Relaxed structures: Pm-3m ScPt3(100) on I4/mmm ZrAl3(001)

1 cell of ScPt3(100) on 1 of ZrAl3(001), with [001] along [010]; the film is strained by +0.5% and +0.5% in the plane and −0.4% along its normal. The learned potential PET-MAD placed the film on the substrate, for up to three pairs of terminations. DFT then relaxed up to 6 Å on each side of the interface, with the rest of the substrate held and the rest of the film rigid, and the same atoms of each slab alone.

The interface (12 Al, 9 Pt, 3 Sc and 4 Zr atoms), relaxed in r2SCAN+rVV10:
28
Lattice="3.994 0 0 0 3.994 0 0 0 40.32" pbc="T T F"
Al 1.994 1.998 6.936
Zr 3.993 3.992 7.109
Al 1.998 0.001 9.063
Al 0 1.996 9.063
Zr 0.004 3.992 11.08
Al 2 1.995 11.249
Al 1.997 0 13.338
Al 0 1.997 13.338
Al 0 0 15.48
Zr 1.997 1.997 15.592
Al 1.997 0 17.624
Al 0 1.997 17.627
Zr 1.998 1.997 19.683
Al 0.001 0 19.779
Al 1.998 0 21.845
Al 0.001 1.997 21.874
Pt 1.998 1.997 23.41
Pt 0.001 0 23.524
Pt 0.002 1.997 25.53
Sc 1.999 0 25.574
Pt 0.002 0 27.509
Pt 1.999 1.997 27.504
Pt 0.003 1.998 29.48
Sc 1.997 3.993 29.48
Pt 0.002 0.001 31.467
Pt 2.001 1.997 31.468
Pt 0.002 1.995 33.399
Sc 1.999 0 33.469

The strained slab of Pm-3m ScPt3(100) alone (9 Pt and 3 Sc atoms), relaxed in r2SCAN+rVV10:
12
Lattice="3.994 0 0 0 3.994 0 0 0 23.04" pbc="T T F"
Pt 0.003 0.002 6.635
Pt 2 1.999 6.635
Sc 2 0.002 8.446
Pt 0.003 1.999 8.515
Pt 0.003 0.003 10.464
Pt 2 1.999 10.464
Sc 1.998 0.002 12.426
Pt 0.005 2.001 12.426
Pt 0.004 0.004 14.414
Pt 2.002 1.999 14.414
Pt 0.004 1.998 16.345
Sc 2 0.002 16.415

The interface (12 Al, 9 Pt, 3 Sc and 4 Zr atoms), relaxed in r2SCAN+rVV10:
28
Lattice="3.994 0 0 0 3.994 0 0 0 40.32" pbc="T T F"
Al 3.988 1.996 6.798
Al 1.994 3.993 6.8
Al 3.989 0 8.903
Zr 1.993 1.996 8.999
Al 1.994 0 11.033
Al 3.991 1.996 11.034
Zr 1.997 1.997 13.051
Al 0 0 13.164
Al 1.997 0 15.305
Al 0 1.997 15.305
Al 1.998 1.998 17.422
Zr 0.001 0.001 17.559
Al 1.999 0.002 19.578
Al 0.002 1.999 19.578
Zr 0.003 0.002 21.554
Al 2 1.999 21.893
Pt 2.001 0.003 23.629
Pt 0.004 2 23.629
Pt 0.004 0.003 25.675
Sc 2.001 2 25.651
Pt 2.002 0.003 27.628
Pt 0.004 2 27.628
Pt 0.006 0.004 29.595
Sc 1.999 1.999 29.596
Pt 2.003 0.003 31.583
Pt 0.005 2.001 31.583
Pt 0.005 0.001 33.514
Sc 2.002 2 33.584

The interface (12 Al, 9 Pt, 3 Sc and 4 Zr atoms), relaxed in r2SCAN+rVV10:
28
Lattice="3.994 0 0 0 3.994 0 0 0 40.32" pbc="T T F"
Al 1.994 1.998 6.86
Zr 3.993 3.992 7.032
Al 1.998 0.001 8.987
Al 0 1.996 8.987
Zr 0.004 3.992 11.003
Al 2 1.995 11.172
Al 1.997 0 13.262
Al 0 1.997 13.262
Al 0 0 15.403
Zr 1.997 1.997 15.515
Al 1.997 0 17.546
Al 0 1.997 17.546
Al 0 0 19.644
Zr 1.997 1.997 19.64
Al 1.997 0 21.786
Al 0.001 1.997 21.786
Pt 0.001 0 23.565
Sc 1.997 1.997 23.903
Pt 1.998 0 25.685
Pt 0 1.997 25.685
Pt 0.001 0.001 27.678
Sc 1.997 1.997 27.721
Pt 1.997 0.001 29.644
Pt 0 1.997 29.643
Pt 0 0 31.597
Sc 2.001 1.999 31.66
Pt 1.998 0.001 33.499
Pt 0 1.997 33.5

The strained slab of Pm-3m ScPt3(100) alone (9 Pt and 3 Sc atoms), relaxed in r2SCAN+rVV10:
12
Lattice="3.994 0 0 0 3.994 0 0 0 23.04" pbc="T T F"
Pt 0 0.001 6.72
Sc 1.998 1.998 6.688
Pt 1.997 0.001 8.625
Pt 0 1.998 8.625
Pt 0 0.001 10.586
Sc 1.997 1.998 10.606
Pt 1.997 0.001 12.558
Pt 0 1.998 12.557
Pt 3.994 0.001 14.511
Sc 2 1.999 14.574
Pt 1.997 0.001 16.413
Pt 0 1.997 16.413
